Relaxed structures from a DFT study of Al on Si's site at the C core of the basal 90° Shockley partial in SiC (P63mc)

They can include metastable forms and reference structures, such as a clean host or a free molecule. Learned potentials proposed many of the starting structures, and made any amorphous part.

The defect in the dipole's cell (AlC448Si447, charge -1), relaxed in r2SCAN:
896
Lattice="19.5527 -20.1928 -1.5565 17.7566 20.1928 1.5522 0 0 12.3107" pbc="T T T"
C 8.893 -5.506 -0.065
C 17.578 -17.965 -0.013
Si 19.37 -17.342 -0.007
C 19.454 -15.448 -0.009
Si 15.939 -14.796 -0.01
Si 21.244 -14.823 -0.01
C 15.97 -12.906 -0.011
C 21.283 -12.919 -0.012
Si 14.205 -12.276 -0.011
Si 19.512 -12.288 -0.011
Si 24.852 -12.306 -0.019
C 14.204 -10.404 -0.013
C 19.52 -10.395 -0.011
C 24.864 -10.393 -0.014
Si 12.429 -9.791 -0.014
Si 17.742 -9.766 -0.011
Si 23.083 -9.754 -0.012
Si 28.433 -9.759 -0.016
C 12.413 -7.919 -0.02
C 17.721 -7.874 -0.011
C 23.076 -7.842 -0.01
C 28.443 -7.828 -0.009
Si 8.885 -7.351 -0.035
Si 14.172 -7.285 -0.014
Si 19.489 -7.24 -0.01
Si 24.858 -7.196 -0.008
Si 30.235 -7.205 -0.017
C 14.134 -5.413 -0.012
C 19.438 -5.351 -0.009
C 24.83 -5.284 -0.003
C 30.262 -5.287 -0.02
Si 10.649 -4.884 -0.022
Si 5.413 -4.809 -0.021
Si 15.875 -4.75 -0.009
Si 21.201 -4.706 -0.01
Si 32.083 -4.689 -0.011
Si 26.619 -4.617 0.031
C 10.67 -3.061 -0.017
C 5.492 -2.926 -0.017
C 15.781 -2.861 -0.003
C 21.088 -2.811 -0.012
C 32.164 -2.783 -0.016
Si 13.993 -2.257 0.001
Si 3.796 -2.235 0.013
Si 19.267 -2.198 -0.007
Si 24.642 -2.115 0.012
Si 30.376 -2.108 -0.028
C 13.8 -0.371 0.017
C 19.059 -0.313 -0.005
C 36.011 -0.303 -0.004
C 26.565 -2.683 0.092
C 4.058 -0.343 0.073
Si 5.948 0.247 0.129
Si 11.987 0.208 0.071
Si 27.169 0.537 0.371
Al 9.381 0.211 1.169
C 8.083 -3.017 1.35
Si 25.078 0.535 1.403
C 8.927 2.183 1.431
C 20.229 -17.979 1.535
C 22.118 -15.464 1.531
C 16.805 -15.433 1.528
Si 18.584 -14.808 1.528
Si 23.92 -14.849 1.523
C 13.325 -12.884 1.528
C 18.622 -12.912 1.527
C 23.952 -12.935 1.522
Si 16.856 -12.282 1.527
Si 22.178 -12.294 1.526
C 11.549 -10.413 1.526
C 16.86 -10.399 1.526
C 22.19 -10.392 1.527
C 27.539 -10.403 1.523
Si 9.772 -9.807 1.523
Si 15.084 -9.777 1.526
Si 20.408 -9.761 1.528
Si 25.76 -9.752 1.525
C 9.766 -7.945 1.511
C 15.064 -7.896 1.525
C 20.391 -7.861 1.529
C 25.762 -7.829 1.529
Si 11.53 -7.324 1.525
Si 16.824 -7.257 1.528
Si 22.167 -7.224 1.529
Si 27.549 -7.186 1.535
C 6.261 -5.453 1.516
C 11.512 -5.468 1.528
C 16.775 -5.373 1.53
C 22.119 -5.33 1.531
C 27.558 -5.266 1.547
Si 8.037 -4.863 1.453
Si 13.246 -4.791 1.527
Si 18.527 -4.726 1.53
Si 23.892 -4.675 1.533
Si 29.386 -4.655 1.533
C 2.891 -2.87 1.543
C 13.182 -2.913 1.539
C 18.416 -2.834 1.533
C 23.776 -2.781 1.535
C 29.456 -2.758 1.534
Si 6.383 -2.351 1.527
Si 11.411 -2.309 1.524
Si 16.611 -2.218 1.539
Si 21.939 -2.175 1.532
Si 33.119 -2.173 1.528
C 21.694 -0.293 1.529
C 33.36 -0.281 1.501
Si 19.893 0.328 1.539
Si 35.162 0.336 1.525
Si 29.926 0.394 1.525
C 14.378 2.174 1.548
C 19.724 2.22 1.54
Si 5.183 2.797 1.547
Si 10.718 2.755 1.517
Si 16.147 2.818 1.544
Si 21.467 2.865 1.539
Si 31.858 2.893 1.545
C 5.246 4.703 1.537
C 10.688 4.671 1.531
C 16.065 4.711 1.541
C 21.395 4.749 1.544
C 31.92 4.779 1.544
Si 7.056 5.316 1.509
Si 12.464 5.315 1.539
Si 17.834 5.353 1.542
Si 28.425 5.457 1.548
C 7.075 7.24 1.527
C 12.444 7.23 1.54
C 17.797 7.25 1.543
C 23.118 7.282 1.547
C 28.425 7.32 1.543
Si 10.653 7.855 1.537
Si 16.011 7.868 1.542
Si 21.341 7.887 1.544
Si 26.65 7.915 1.548
C 10.658 9.776 1.542
C 16.007 9.764 1.544
C 21.329 9.764 1.543
C 26.644 9.774 1.538
Si 14.229 10.402 1.544
Si 19.558 10.396 1.544
Si 24.868 10.384 1.54
C 24.867 12.249 1.535
C 14.252 12.309 1.547
C 19.573 12.287 1.545
Si 16.042 12.929 1.547
Si 21.349 12.9 1.542
C 16.097 14.824 1.55
C 21.391 14.781 1.544
Si 27.662 -2.092 1.608
C 11.222 -0.465 1.582
C 1.344 -0.316 1.552
C 16.398 -0.333 1.556
Si 3.156 0.304 1.57
Si 14.569 0.278 1.578
C 3.35 2.197 1.553
C 30.082 2.288 1.559
C 24.91 2.386 1.551
Si 26.661 2.991 1.602
C 26.664 4.846 1.574
Si 23.145 5.403 1.551
Si 17.895 15.45 1.55
C 18.006 17.346 1.557
Si 16.259 17.995 1.553
C 28.156 -0.239 1.738
C 6.737 -0.522 1.769
C 8.25 -0.549 2.539
Si 8.805 -2.336 2.905
Si 8.883 -7.336 3.044
C 8.879 -5.48 3.018
Si 10.617 -4.826 3.046
Si 24.683 -2.119 3.044
C 24.411 -0.237 3
C 30.82 -0.249 3.015
Si 22.554 0.36 3.048
Si 7.942 2.737 2.967
C 7.944 4.664 3.037
C 17.573 -17.964 3.067
Si 19.366 -17.341 3.071
C 19.451 -15.448 3.068
Si 15.949 -14.782 3.068
Si 21.241 -14.822 3.067
C 15.976 -12.898 3.067
C 21.281 -12.919 3.065
Si 14.208 -12.278 3.068
Si 19.511 -12.288 3.067
Si 24.854 -12.308 3.059
C 14.206 -10.406 3.066
C 19.52 -10.396 3.067
C 24.865 -10.394 3.064
Si 12.431 -9.795 3.064
Si 17.741 -9.767 3.067
Si 23.084 -9.754 3.066
Si 28.433 -9.758 3.065
C 12.419 -7.929 3.059
C 17.72 -7.875 3.067
C 23.076 -7.843 3.068
C 28.443 -7.828 3.074
Si 14.174 -7.285 3.063
Si 19.488 -7.241 3.068
Si 24.859 -7.198 3.068
Si 30.236 -7.205 3.076
C 14.136 -5.412 3.064
C 19.436 -5.353 3.07
C 24.832 -5.287 3.069
C 30.264 -5.287 3.084
Si 5.415 -4.814 3.065
Si 15.875 -4.747 3.069
Si 21.199 -4.708 3.069
Si 32.089 -4.697 3.075
Si 26.622 -4.62 3.076
C 5.501 -2.939 3.074
C 10.575 -2.941 3.052
C 15.776 -2.856 3.077
C 21.082 -2.816 3.07
C 32.184 -2.802 3.079
C 26.573 -2.687 3.079
Si 3.791 -2.244 3.082
Si 13.982 -2.249 3.081
Si 19.264 -2.199 3.073
Si 30.414 -2.111 3.07
C 13.716 -0.369 3.143
C 3.966 -0.347 3.116
C 19.049 -0.316 3.071
C 36 -0.302 3.076
Si 0.505 0.321 3.095
Si 17.247 0.309 3.083
Si 32.564 0.36 3.053
C 6.062 2.138 3.072
C 11.654 2.115 3.08
C 17.069 2.203 3.08
C 22.354 2.246 3.08
C 32.71 2.255 3.077
C 27.526 2.376 3.149
Si 2.488 2.831 3.095
Si 13.441 2.775 3.085
Si 18.822 2.842 3.077
Si 24.069 2.929 3.101
Si 34.485 2.87 3.078
Si 29.276 2.998 3.093
C 13.374 4.679 3.079
C 18.74 4.73 3.08
C 24.03 4.8 3.101
C 29.299 4.85 3.083
Si 9.754 5.282 3.064
Si 15.152 5.332 3.081
Si 20.498 5.373 3.082
Si 25.782 5.444 3.107
Si 31.07 5.436 3.082
C 9.757 7.215 3.075
C 15.121 7.238 3.082
C 20.462 7.262 3.082
C 25.769 7.31 3.091
Si 7.976 7.867 3.071
Si 13.331 7.86 3.081
Si 18.682 7.877 3.081
Si 23.993 7.904 3.086
Si 29.31 7.918 3.082
C 13.332 9.768 3.083
C 18.672 9.765 3.082
C 23.983 9.769 3.08
Si 11.553 10.42 3.081
Si 16.899 10.398 3.083
Si 22.212 10.392 3.081
C 11.569 12.345 3.085
C 16.92 12.297 3.085
C 22.219 12.271 3.08
Si 18.702 12.919 3.085
Si 23.994 12.873 3.074
Si 13.368 12.951 3.084
C 18.755 14.808 3.088
C 13.413 14.852 3.086
Si 20.543 15.43 3.086
Si 15.224 15.467 3.088
C 15.329 17.366 3.09
Si 18.915 17.98 3.096
Si 5.766 0.242 3.154
Si 11.82 0.205 3.159
Si 27.876 0.564 3.444
Si 8.323 0.207 4.291
C 8.059 -3.015 4.499
Si 29.97 0.54 4.473
C 8.786 2.087 4.505
C 20.228 -17.978 4.609
Si 22.036 -17.358 4.613
C 22.116 -15.462 4.606
C 16.803 -15.435 4.607
Si 18.583 -14.81 4.608
Si 23.918 -14.847 4.598
C 13.322 -12.891 4.607
C 18.622 -12.913 4.606
C 23.951 -12.934 4.598
Si 16.856 -12.281 4.607
Si 22.178 -12.294 4.603
C 11.549 -10.412 4.603
C 16.859 -10.399 4.606
C 22.19 -10.392 4.605
C 27.539 -10.405 4.6
Si 9.773 -9.808 4.598
Si 15.084 -9.775 4.605
Si 20.409 -9.76 4.605
Si 25.76 -9.751 4.603
C 9.766 -7.947 4.583
C 15.063 -7.894 4.604
C 20.393 -7.859 4.606
C 25.761 -7.827 4.608
Si 11.528 -7.322 4.588
Si 16.824 -7.256 4.606
Si 22.17 -7.222 4.607
Si 27.545 -7.177 4.613
C 6.258 -5.464 4.598
C 11.508 -5.461 4.58
C 16.774 -5.373 4.608
C 22.126 -5.324 4.608
C 27.535 -5.242 4.626
Si 8.023 -4.866 4.557
Si 13.247 -4.798 4.6
Si 18.526 -4.726 4.609
Si 23.904 -4.668 4.606
Si 29.34 -4.604 4.609
C 2.892 -2.865 4.622
C 13.183 -2.92 4.609
C 18.415 -2.834 4.612
C 23.811 -2.765 4.598
C 29.338 -2.63 4.606
Si 11.412 -2.364 4.618
Si 6.383 -2.295 4.611
Si 16.613 -2.217 4.615
Si 21.95 -2.172 4.602
Si 33.13 -2.174 4.61
C 1.355 -0.316 4.644
C 16.413 -0.332 4.624
C 21.695 -0.293 4.579
C 33.361 -0.282 4.608
Si 14.599 0.284 4.638
Si 19.892 0.328 4.6
Si 35.16 0.337 4.619
Si 25.119 0.387 4.599
C 3.363 2.191 4.638
C 14.396 2.179 4.62
C 19.72 2.22 4.615
C 24.957 2.285 4.632
C 30.14 2.39 4.622
Si 10.674 2.676 4.593
Si 5.201 2.784 4.629
Si 16.157 2.822 4.619
Si 21.46 2.865 4.616
Si 31.891 2.936 4.618
C 10.651 4.62 4.609
C 5.252 4.693 4.618
C 16.071 4.713 4.619
C 21.392 4.75 4.62
C 26.662 4.832 4.649
C 31.94 4.808 4.619
Si 7.061 5.304 4.591
Si 12.447 5.292 4.614
Si 17.837 5.355 4.619
Si 23.139 5.416 4.627
Si 28.425 5.447 4.631
C 7.077 7.232 4.607
C 12.434 7.216 4.617
C 17.799 7.251 4.62
C 23.114 7.29 4.624
C 28.425 7.314 4.623
Si 10.651 7.855 4.614
Si 16.012 7.869 4.619
Si 21.339 7.89 4.621
Si 26.651 7.914 4.626
C 10.658 9.776 4.619
C 16.007 9.765 4.621
C 21.327 9.767 4.62
C 26.643 9.773 4.616
Si 14.23 10.404 4.621
Si 19.557 10.397 4.621
Si 24.869 10.386 4.617
C 14.252 12.312 4.623
C 19.572 12.287 4.623
C 24.868 12.254 4.612
Si 16.042 12.93 4.624
Si 21.349 12.9 4.62
C 16.097 14.825 4.626
C 21.391 14.78 4.622
Si 17.894 15.452 4.627
C 18.004 17.35 4.634
Si 16.255 17.995 4.631
Si 27.381 -2.064 4.674
C 6.573 -0.399 4.708
Si 3.177 0.299 4.671
Si 26.668 2.972 4.676
C 11.024 -0.536 4.826
C 26.894 -0.232 4.799
C 9.479 -0.553 5.511
Si 8.974 -2.386 5.968
C 17.577 -17.965 6.143
Si 19.37 -17.342 6.148
C 19.453 -15.448 6.146
Si 15.939 -14.796 6.145
Si 21.242 -14.823 6.146
C 15.969 -12.906 6.144
C 21.282 -12.919 6.143
Si 14.205 -12.276 6.144
Si 19.512 -12.288 6.144
Si 24.852 -12.308 6.136
C 14.204 -10.404 6.142
C 19.52 -10.395 6.144
C 24.865 -10.394 6.142
Si 12.429 -9.791 6.141
Si 17.742 -9.765 6.144
Si 23.084 -9.754 6.143
Si 28.433 -9.758 6.14
C 12.412 -7.919 6.135
C 17.721 -7.874 6.144
C 23.076 -7.843 6.146
C 28.443 -7.828 6.147
Si 8.884 -7.353 6.12
Si 14.171 -7.283 6.142
Si 19.49 -7.24 6.145
Si 24.858 -7.197 6.147
Si 30.236 -7.205 6.139
C 8.891 -5.508 6.093
C 14.131 -5.408 6.144
C 19.438 -5.351 6.146
C 30.262 -5.287 6.135
Si 10.645 -4.886 6.134
Si 5.411 -4.811 6.134
Si 15.874 -4.748 6.147
Si 21.202 -4.706 6.146
Si 32.083 -4.689 6.144
C 10.654 -3.057 6.143
C 5.488 -2.928 6.137
C 21.089 -2.811 6.143
C 32.164 -2.783 6.14
Si 19.268 -2.198 6.148
Si 30.376 -2.108 6.127
C 24.234 -0.261 6.103
C 30.642 -0.216 6.08
Si 22.49 0.351 6.128
Si 32.497 0.371 6.126
C 11.687 2.12 6.138
Si 7.951 2.724 6.089
Si 13.461 2.791 6.15
C 7.953 4.651 6.127
Si 9.757 5.281 6.144
Si 7.977 7.866 6.147
C 24.83 -5.284 6.152
Si 26.619 -4.617 6.186
C 15.776 -2.858 6.153
C 26.565 -2.683 6.247
Si 13.987 -2.254 6.154
Si 3.791 -2.236 6.168
Si 24.642 -2.115 6.167
C 13.787 -0.368 6.179
C 4.042 -0.344 6.232
C 19.061 -0.312 6.151
C 36.01 -0.304 6.152
Si 11.987 0.225 6.215
Si 0.499 0.323 6.17
Si 17.244 0.31 6.164
C 6.092 2.146 6.188
C 17.068 2.204 6.161
C 22.345 2.246 6.151
C 32.698 2.256 6.156
C 27.514 2.353 6.227
Si 18.823 2.84 6.157
Si 24.064 2.934 6.154
Si 29.268 2.946 6.176
Si 34.481 2.867 6.159
C 13.38 4.688 6.154
C 18.74 4.729 6.159
C 24.027 4.802 6.159
C 29.293 4.819 6.169
Si 15.156 5.336 6.156
Si 20.499 5.372 6.16
Si 25.781 5.442 6.181
Si 31.063 5.424 6.16
C 9.757 7.213 6.152
C 15.123 7.24 6.158
C 20.463 7.261 6.16
C 25.769 7.308 6.167
Si 13.332 7.858 6.155
Si 18.682 7.877 6.16
Si 23.993 7.903 6.163
Si 29.31 7.92 6.16
C 13.334 9.766 6.158
C 18.672 9.765 6.16
C 23.984 9.769 6.157
Si 11.555 10.415 6.159
Si 16.898 10.399 6.16
Si 22.211 10.391 6.159
C 11.575 12.334 6.163
C 16.919 12.298 6.162
C 22.218 12.269 6.158
Si 13.37 12.948 6.164
Si 18.701 12.919 6.162
Si 23.993 12.867 6.153
C 13.419 14.848 6.168
C 18.755 14.809 6.165
Si 20.543 15.432 6.164
Si 15.227 15.466 6.167
C 15.336 17.364 6.17
Si 18.915 17.981 6.176
Si 5.919 0.246 6.286
Si 27.169 0.537 6.527
Si 9.405 0.203 7.347
C 8.073 -3.026 7.519
Si 8.032 -4.874 7.613
Si 25.079 0.535 7.559
C 8.966 2.1 7.567
C 20.229 -17.979 7.691
C 22.117 -15.463 7.686
C 16.805 -15.433 7.683
Si 18.584 -14.808 7.684
Si 23.919 -14.849 7.678
C 13.325 -12.884 7.683
C 18.622 -12.912 7.683
C 23.951 -12.935 7.677
Si 16.856 -12.282 7.682
Si 22.178 -12.294 7.681
C 11.549 -10.413 7.681
C 16.86 -10.399 7.682
C 22.19 -10.392 7.682
C 27.54 -10.403 7.677
Si 9.773 -9.808 7.679
Si 15.084 -9.777 7.681
Si 20.408 -9.761 7.683
Si 25.76 -9.752 7.68
C 9.766 -7.947 7.666
C 15.064 -7.896 7.679
C 20.392 -7.861 7.684
C 25.762 -7.829 7.685
Si 11.53 -7.324 7.68
Si 16.824 -7.257 7.683
Si 22.167 -7.224 7.684
Si 27.55 -7.186 7.69
C 6.258 -5.457 7.671
C 11.51 -5.466 7.683
C 16.775 -5.373 7.684
C 22.12 -5.33 7.686
C 27.558 -5.266 7.702
Si 13.242 -4.787 7.682
Si 18.527 -4.726 7.685
Si 23.892 -4.675 7.688
Si 29.386 -4.655 7.688
C 2.888 -2.871 7.699
C 13.17 -2.898 7.693
C 18.416 -2.833 7.687
C 23.777 -2.781 7.691
C 29.456 -2.758 7.689
Si 6.373 -2.357 7.68
Si 11.394 -2.311 7.678
Si 16.612 -2.217 7.693
Si 21.939 -2.174 7.687
Si 33.119 -2.174 7.683
C 11.158 -0.422 7.74
C 1.341 -0.316 7.711
C 16.398 -0.332 7.709
C 21.695 -0.292 7.685
C 33.36 -0.281 7.657
Si 3.15 0.304 7.729
Si 14.573 0.283 7.733
Si 19.895 0.328 7.694
Si 35.162 0.336 7.681
Si 29.926 0.394 7.68
C 3.349 2.196 7.71
C 14.382 2.177 7.702
C 19.724 2.22 7.696
C 30.082 2.288 7.714
C 24.91 2.386 7.706
Si 5.181 2.799 7.703
Si 10.751 2.754 7.67
Si 16.15 2.82 7.699
Si 21.467 2.865 7.694
Si 31.858 2.893 7.7
C 5.246 4.702 7.693
C 10.686 4.661 7.686
C 16.066 4.712 7.697
C 21.395 4.749 7.7
C 26.664 4.846 7.729
C 31.92 4.779 7.699
Si 7.056 5.311 7.664
Si 12.466 5.313 7.694
Si 17.835 5.354 7.697
Si 23.145 5.404 7.706
Si 28.425 5.457 7.704
C 7.075 7.235 7.682
C 12.443 7.227 7.695
C 17.797 7.25 7.698
C 23.118 7.282 7.702
C 28.425 7.321 7.698
Si 10.653 7.854 7.693
Si 16.011 7.868 7.698
Si 21.341 7.887 7.699
Si 26.65 7.915 7.703
C 10.658 9.775 7.697
C 16.007 9.764 7.699
C 21.329 9.764 7.698
C 26.644 9.774 7.693
Si 14.229 10.401 7.699
Si 19.558 10.396 7.699
Si 24.867 10.383 7.695
C 24.867 12.249 7.69
C 14.252 12.309 7.702
C 19.573 12.286 7.7
Si 16.042 12.929 7.702
Si 21.349 12.9 7.698
C 16.097 14.824 7.705
C 21.39 14.78 7.699
Si 17.894 15.45 7.706
C 18.005 17.346 7.712
Si 16.258 17.994 7.709
Si 27.662 -2.092 7.763
Si 26.661 2.991 7.757
C 6.734 -0.52 7.907
C 28.156 -0.239 7.893
C 8.259 -0.519 8.604
Si 8.806 -2.347 9.067
Si 7.942 2.721 9.13
C 17.573 -17.964 9.223
Si 19.366 -17.341 9.227
C 19.451 -15.447 9.224
Si 15.949 -14.782 9.223
Si 21.241 -14.822 9.223
C 15.976 -12.898 9.223
C 21.281 -12.919 9.221
Si 14.208 -12.278 9.223
Si 19.511 -12.287 9.222
Si 24.854 -12.308 9.213
C 14.207 -10.406 9.221
C 19.519 -10.395 9.222
C 24.865 -10.394 9.219
Si 12.432 -9.796 9.219
Si 17.741 -9.767 9.222
Si 23.084 -9.754 9.221
Si 28.433 -9.758 9.22
C 12.419 -7.93 9.213
C 17.72 -7.875 9.222
C 23.076 -7.843 9.223
C 28.443 -7.827 9.229
Si 8.884 -7.34 9.2
Si 14.174 -7.285 9.216
Si 19.489 -7.241 9.223
Si 24.859 -7.198 9.223
Si 30.236 -7.205 9.231
C 8.88 -5.485 9.174
C 14.137 -5.411 9.216
C 19.436 -5.352 9.224
C 24.832 -5.287 9.224
C 30.264 -5.287 9.24
Si 5.412 -4.816 9.221
Si 10.618 -4.83 9.203
Si 15.875 -4.747 9.223
Si 21.2 -4.708 9.224
Si 32.089 -4.697 9.23
Si 26.622 -4.62 9.231
C 5.496 -2.94 9.229
C 10.575 -2.939 9.207
C 15.777 -2.856 9.228
C 21.082 -2.816 9.225
C 32.184 -2.802 9.235
C 26.573 -2.687 9.234
Si 3.788 -2.246 9.238
Si 13.985 -2.25 9.236
Si 19.264 -2.199 9.227
Si 24.683 -2.119 9.199
Si 30.414 -2.112 9.226
C 19.05 -0.315 9.225
C 35.999 -0.302 9.233
C 24.411 -0.237 9.156
C 30.82 -0.249 9.171
Si 17.248 0.31 9.237
Si 22.554 0.36 9.204
Si 32.564 0.36 9.208
C 6.066 2.133 9.225
C 11.662 2.116 9.239
C 17.069 2.204 9.236
C 22.354 2.246 9.236
C 32.709 2.255 9.233
Si 13.448 2.778 9.244
Si 18.822 2.842 9.233
Si 34.485 2.87 9.233
Si 29.276 2.998 9.249
C 7.95 4.649 9.181
C 13.375 4.681 9.235
C 18.74 4.73 9.235
C 29.299 4.85 9.238
Si 9.757 5.278 9.221
Si 15.153 5.333 9.237
Si 20.498 5.373 9.237
Si 31.07 5.435 9.238
C 9.756 7.211 9.23
C 15.121 7.238 9.237
C 20.462 7.262 9.238
C 25.769 7.31 9.246
Si 7.977 7.867 9.224
Si 13.331 7.859 9.237
Si 18.682 7.877 9.237
Si 23.993 7.903 9.241
Si 29.31 7.918 9.237
C 13.332 9.768 9.238
C 18.672 9.765 9.237
C 23.983 9.768 9.235
Si 11.553 10.42 9.237
Si 16.899 10.398 9.238
Si 22.211 10.391 9.236
C 11.569 12.345 9.24
C 16.92 12.297 9.24
C 22.218 12.27 9.236
Si 18.701 12.918 9.24
Si 23.992 12.87 9.229
Si 13.368 12.951 9.24
C 18.754 14.808 9.243
C 13.413 14.852 9.241
Si 20.541 15.429 9.241
Si 15.224 15.467 9.243
C 15.329 17.366 9.245
C 13.713 -0.368 9.285
C 3.973 -0.348 9.27
Si 5.772 0.239 9.307
Si 11.834 0.209 9.336
Si 0.504 0.322 9.252
C 27.526 2.376 9.304
Si 2.487 2.832 9.251
Si 24.069 2.929 9.256
C 24.03 4.8 9.256
Si 25.782 5.444 9.262
Si 18.913 17.98 9.252
Si 27.876 0.564 9.599
Si 8.357 0.209 10.429
C 8.053 -3.022 10.646
Si 29.97 0.54 10.628
C 9.767 -7.948 10.739
Si 11.529 -7.323 10.743
C 11.511 -5.462 10.734
Si 8.021 -4.871 10.71
C 21.695 -0.293 10.734
C 8.791 2.09 10.66
Si 7.061 5.304 10.741
C 20.229 -17.977 10.764
Si 22.038 -17.358 10.768
C 22.117 -15.462 10.76
C 16.803 -15.435 10.762
Si 18.583 -14.81 10.764
Si 23.92 -14.847 10.753
C 13.322 -12.891 10.762
C 18.622 -12.913 10.762
C 23.952 -12.934 10.753
Si 16.856 -12.281 10.762
Si 22.178 -12.294 10.758
C 11.55 -10.413 10.758
C 16.86 -10.399 10.761
C 22.19 -10.392 10.76
C 27.538 -10.404 10.755
Si 9.773 -9.809 10.754
Si 15.084 -9.776 10.759
Si 20.409 -9.76 10.761
Si 25.76 -9.751 10.758
C 15.063 -7.894 10.758
C 20.393 -7.859 10.761
C 25.761 -7.827 10.763
Si 16.824 -7.257 10.76
Si 22.169 -7.222 10.762
Si 27.545 -7.177 10.768
C 6.256 -5.467 10.753
C 16.774 -5.373 10.762
C 22.126 -5.324 10.763
C 27.535 -5.242 10.781
Si 13.252 -4.801 10.756
Si 18.526 -4.726 10.763
Si 23.904 -4.668 10.762
Si 29.34 -4.604 10.765
C 2.892 -2.865 10.779
C 13.196 -2.928 10.762
C 18.415 -2.835 10.766
C 23.811 -2.765 10.754
C 29.338 -2.63 10.761
Si 11.431 -2.367 10.772
Si 6.384 -2.3 10.767
Si 16.614 -2.218 10.769
Si 21.95 -2.172 10.757
Si 33.13 -2.174 10.765
Si 27.38 -2.064 10.829
C 6.606 -0.404 10.847
C 1.359 -0.316 10.799
C 16.413 -0.332 10.774
C 33.36 -0.282 10.763
Si 3.183 0.299 10.827
Si 14.599 0.282 10.791
Si 19.892 0.327 10.755
Si 35.16 0.337 10.774
Si 25.118 0.387 10.755
C 3.365 2.191 10.792
C 14.394 2.178 10.777
C 19.719 2.22 10.771
C 24.957 2.285 10.788
C 30.14 2.39 10.777
Si 10.677 2.676 10.756
Si 5.203 2.784 10.786
Si 16.155 2.822 10.775
Si 21.46 2.865 10.772
Si 31.891 2.936 10.774
Si 26.668 2.972 10.831
C 10.652 4.62 10.765
C 5.253 4.693 10.77
C 16.07 4.713 10.774
C 21.392 4.75 10.776
C 26.662 4.832 10.805
C 31.94 4.808 10.775
Si 12.447 5.292 10.772
Si 17.837 5.355 10.775
Si 23.139 5.416 10.782
Si 28.425 5.447 10.787
C 7.077 7.233 10.757
C 12.434 7.216 10.773
C 17.799 7.251 10.776
C 23.114 7.29 10.779
C 28.425 7.314 10.779
Si 10.651 7.855 10.77
Si 16.012 7.868 10.775
Si 21.338 7.89 10.777
Si 26.651 7.914 10.782
C 10.658 9.776 10.774
C 16.007 9.765 10.776
C 21.327 9.766 10.775
C 26.643 9.772 10.771
Si 14.23 10.404 10.776
Si 19.557 10.396 10.777
Si 24.869 10.384 10.772
C 14.252 12.312 10.778
C 19.572 12.286 10.778
C 24.868 12.253 10.767
Si 16.042 12.93 10.779
Si 21.348 12.899 10.776
C 16.097 14.825 10.782
C 21.389 14.779 10.778
Si 17.894 15.451 10.783
C 18.004 17.349 10.79
Si 16.255 17.995 10.787
C 11.064 -0.543 10.954
C 26.894 -0.232 10.954
C 9.527 -0.599 11.545
Si 8.998 -2.37 12.096
C 30.642 -0.216 12.235
C 24.233 -0.261 12.259
Si 0.501 0.323 12.325
Si 17.241 0.309 12.319
Si 22.489 0.35 12.284
Si 32.497 0.371 12.281
C 6.094 2.148 12.339
C 11.674 2.114 12.3
C 17.066 2.202 12.316
C 22.345 2.246 12.306
C 32.698 2.256 12.312
Si 7.952 2.74 12.259
Si 13.45 2.785 12.309
Si 18.821 2.839 12.313
Si 24.064 2.934 12.31
Si 29.268 2.946 12.331
Si 34.481 2.867 12.315
C 7.948 4.668 12.273
C 13.378 4.685 12.311
C 18.739 4.728 12.314
C 24.027 4.802 12.314
C 29.293 4.819 12.324
Si 9.755 5.285 12.301
Si 15.154 5.334 12.311
Si 20.498 5.372 12.316
Si 25.781 5.442 12.336
Si 31.063 5.424 12.316
C 9.758 7.217 12.307
C 15.122 7.239 12.313
C 20.462 7.261 12.316
C 25.769 7.308 12.323
Si 7.976 7.866 12.301
Si 13.332 7.859 12.311
Si 18.682 7.877 12.315
Si 23.993 7.903 12.318
Si 29.31 7.919 12.315
C 13.334 9.766 12.313
C 18.672 9.764 12.316
C 23.983 9.768 12.313
Si 11.555 10.415 12.314
Si 16.898 10.398 12.316
Si 22.211 10.39 12.314
C 11.575 12.334 12.318
C 16.919 12.298 12.318
C 22.217 12.268 12.313
Si 13.37 12.948 12.32
Si 18.701 12.919 12.317
Si 23.992 12.865 12.308
C 13.419 14.848 12.323
C 18.755 14.809 12.32
Si 20.543 15.432 12.32
Si 15.227 15.466 12.322
C 15.335 17.364 12.326
Si 18.916 17.981 12.332
C 27.514 2.353 12.383
